Relaxed structures: P63/mmc Tc(10-11) on Fm-3m Cu(111)

5 cells of Tc(10-11) on 13 of Cu(111), with [01-1-1] along [2-31]; the film is strained by +3.6% and +1.8% in the plane and −2.5% along its normal. The learned potential PET-MAD placed the film on the substrate, for up to three pairs of terminations. DFT then relaxed up to 6 Å on each side of the interface, with the rest of the substrate held and the rest of the film rigid, and the same atoms of each slab alone.

The interface (Cu78Tc60), relaxed in r2SCAN+rVV10:
138
Lattice="-1.262 6.5574 0 -10.0957 -4.3716 0 0 0 35.84" pbc="T T F"
Cu -8.833 -3.648 6.64
Cu -10.095 -1.462 6.64
Cu -7.571 -1.462 6.64
Cu -5.047 -1.462 6.64
Cu -8.833 0.724 6.64
Cu -6.309 0.724 6.64
Cu -3.785 0.724 6.64
Cu -1.261 0.724 6.64
Cu -7.571 2.909 6.64
Cu -5.047 2.909 6.64
Cu -2.523 2.909 6.64
Cu -3.785 5.095 6.64
Cu -1.261 5.095 6.64
Cu -10.096 -2.92 8.668
Cu -7.572 -2.92 8.668
Cu -8.834 -0.734 8.668
Cu -6.31 -0.734 8.668
Cu -3.786 -0.734 8.668
Cu -10.096 1.452 8.668
Cu -7.572 1.452 8.668
Cu -5.048 1.452 8.668
Cu -2.524 1.452 8.668
Cu -6.31 3.638 8.668
Cu -3.786 3.638 8.668
Cu -1.262 3.638 8.668
Cu -2.524 5.824 8.668
Cu -10.091 -4.369 10.7
Cu -8.829 -2.184 10.7
Cu -6.305 -2.184 10.7
Cu -10.091 0.002 10.7
Cu -7.567 0.002 10.7
Cu -5.043 0.002 10.7
Cu -2.519 0.002 10.7
Cu -8.829 2.188 10.7
Cu -6.305 2.188 10.7
Cu -3.781 2.188 10.7
Cu -1.257 2.188 10.7
Cu -5.043 4.374 10.7
Cu -2.519 4.374 10.7
Cu -3.791 0.739 12.746
Cu -5.054 2.932 12.746
Cu -2.529 2.914 12.743
Cu -3.787 5.118 12.749
Cu -1.262 5.089 12.745
Cu -8.828 -3.653 12.753
Cu -10.08 -1.46 12.77
Cu -7.566 -1.457 12.756
Cu -5.051 -1.447 12.751
Cu -8.821 0.723 12.765
Cu -6.309 0.739 12.751
Cu -1.251 0.737 12.761
Cu -7.568 2.917 12.756
Cu -10.051 -2.941 14.834
Cu -7.565 -2.906 14.794
Cu -8.79 -0.735 14.849
Cu -6.307 -0.673 14.803
Cu -3.799 -0.7 14.799
Cu -10.103 1.404 14.784
Cu -2.529 1.438 14.792
Cu -7.547 1.481 14.831
Cu -5.057 1.517 14.796
Cu -1.276 3.585 14.788
Cu -6.315 3.684 14.816
Cu -3.794 3.677 14.779
Cu -2.504 5.821 14.798
Cu -6.352 -2.054 16.814
Cu -10.148 -0.194 16.815
Cu -2.49 -0.091 16.849
Cu -5.039 0.146 16.84
Cu -8.907 2.161 16.762
Cu -3.76 2.25 16.808
Cu -1.234 1.973 16.858
Cu -11.335 2.084 16.939
Cu -2.534 4.333 16.86
Cu -5.055 4.439 16.875
Cu -8.791 -2.19 16.988
Cu -7.573 0.15 17.013
Cu -6.332 2.359 16.974
Tc -8.134 3.097 18.942
Tc -5.122 -1.292 18.96
Tc -3.398 0.922 18.958
Tc -9.871 0.974 18.957
Tc -1.587 3.172 18.977
Tc -5.987 1.147 19.235
Tc -4.226 3.401 19.178
Tc -2.472 5.625 19.21
Tc -9.559 -3.178 19.267
Tc -7.738 -1.053 19.27
Tc -9.827 -0.999 20.802
Tc -3.273 -1.016 20.832
Tc -8.057 1.156 20.835
Tc -1.528 1.195 20.814
Tc -6.291 3.332 20.835
Tc -7.721 -2.845 21.225
Tc -5.952 -0.649 21.237
Tc -10.771 1.551 21.209
Tc -4.202 1.564 21.215
Tc -2.453 3.756 21.202
Tc -9.889 -2.794 22.905
Tc -8.13 -0.624 22.913
Tc -1.552 -0.596 22.905
Tc -6.354 1.568 22.914
Tc -4.578 3.766 22.907
Tc -5.947 -2.457 23.27
Tc -10.749 -0.264 23.262
Tc -4.179 -0.261 23.274
Tc -8.978 1.914 23.266
Tc -2.418 1.932 23.272
Tc -8.083 -2.49 24.9
Tc -6.316 -0.305 24.9
Tc -11.111 1.881 24.9
Tc -4.549 1.881 24.9
Tc -2.782 4.067 24.9
Tc -8.99 0.104 25.273
Tc -2.428 0.104 25.273
Tc -7.224 2.29 25.273
Tc -0.661 2.289 25.273
Tc -5.457 4.475 25.273
Tc -6.284 -2.166 26.974
Tc -4.517 0.02 26.974
Tc -9.313 2.206 26.974
Tc -2.75 2.206 26.974
Tc -0.984 4.391 26.974
Tc -9.022 -1.713 27.365
Tc -7.255 0.473 27.365
Tc -0.693 0.473 27.365
Tc -5.489 2.658 27.365
Tc -3.722 4.844 27.365
Tc -4.563 -1.754 28.979
Tc -9.359 0.432 28.979
Tc -2.797 0.431 28.979
Tc -7.592 2.617 28.979
Tc -1.03 2.617 28.979
Tc -8.916 -3.67 29.206
Tc -7.149 -1.484 29.206
Tc -5.383 0.702 29.206
Tc -3.616 2.888 29.206
Tc -1.849 5.073 29.206

The strained slab of P63/mmc Tc(10-11) alone (Tc60), relaxed in r2SCAN+rVV10:
60
Lattice="-1.262 6.5574 0 -10.0957 -4.3716 0 0 0 24" pbc="T T F"
Tc -5.161 -1.254 6.875
Tc -9.979 0.942 6.874
Tc -3.401 0.929 6.874
Tc -8.204 3.127 6.875
Tc -1.65 3.124 6.875
Tc -9.514 -3.198 7.209
Tc -7.741 -1.01 7.213
Tc -5.975 1.171 7.215
Tc -4.222 3.36 7.212
Tc -2.458 5.547 7.209
Tc -9.867 -0.995 8.724
Tc -3.306 -0.994 8.741
Tc -8.101 1.192 8.725
Tc -1.538 1.192 8.732
Tc -6.335 3.376 8.734
Tc -7.708 -2.835 9.134
Tc -5.938 -0.652 9.133
Tc -10.739 1.537 9.133
Tc -4.172 1.535 9.133
Tc -2.41 3.723 9.134
Tc -9.92 -2.786 10.829
Tc -8.155 -0.602 10.829
Tc -1.591 -0.601 10.831
Tc -6.388 1.581 10.83
Tc -4.621 3.767 10.831
Tc -5.99 -2.43 11.21
Tc -10.784 -0.244 11.207
Tc -4.223 -0.243 11.212
Tc -9.018 1.942 11.207
Tc -2.455 1.943 11.209
Tc -8.102 -2.481 12.818
Tc -6.335 -0.295 12.818
Tc -11.131 1.891 12.818
Tc -4.568 1.891 12.818
Tc -2.802 4.077 12.818
Tc -9.01 0.113 13.191
Tc -2.447 0.113 13.191
Tc -7.243 2.299 13.191
Tc -0.681 2.299 13.191
Tc -5.476 4.485 13.191
Tc -6.303 -2.156 14.892
Tc -4.537 0.03 14.892
Tc -9.332 2.215 14.892
Tc -2.77 2.215 14.892
Tc -1.003 4.401 14.892
Tc -9.041 -1.703 15.283
Tc -7.275 0.482 15.283
Tc -0.712 0.482 15.283
Tc -5.508 2.668 15.283
Tc -3.741 4.854 15.283
Tc -4.583 -1.745 16.897
Tc -9.378 0.441 16.897
Tc -2.816 0.441 16.897
Tc -7.611 2.627 16.897
Tc -1.049 2.627 16.897
Tc -8.935 -3.66 17.124
Tc -7.168 -1.474 17.124
Tc -5.402 0.712 17.124
Tc -3.635 2.897 17.124
Tc -1.868 5.083 17.124
